Relaxed crystal structures

HgNi3O6 (C2/m), relaxed in r2SCAN:
{"group": "C2/m", "cell": {"a": 4.93, "b": 8.504, "c": 5.837, "beta": 92.47}, "sites": [["Hg", "2a", 0, 0, 0], ["Ni", "2d", 0, 0.5, 0.5], ["Ni", "4h", 0, 0.17, 0.5], ["O", "4i", 0.1523, 0, 0.6807], ["O", "8j", 0.1822, 0.3373, 0.6611]]}
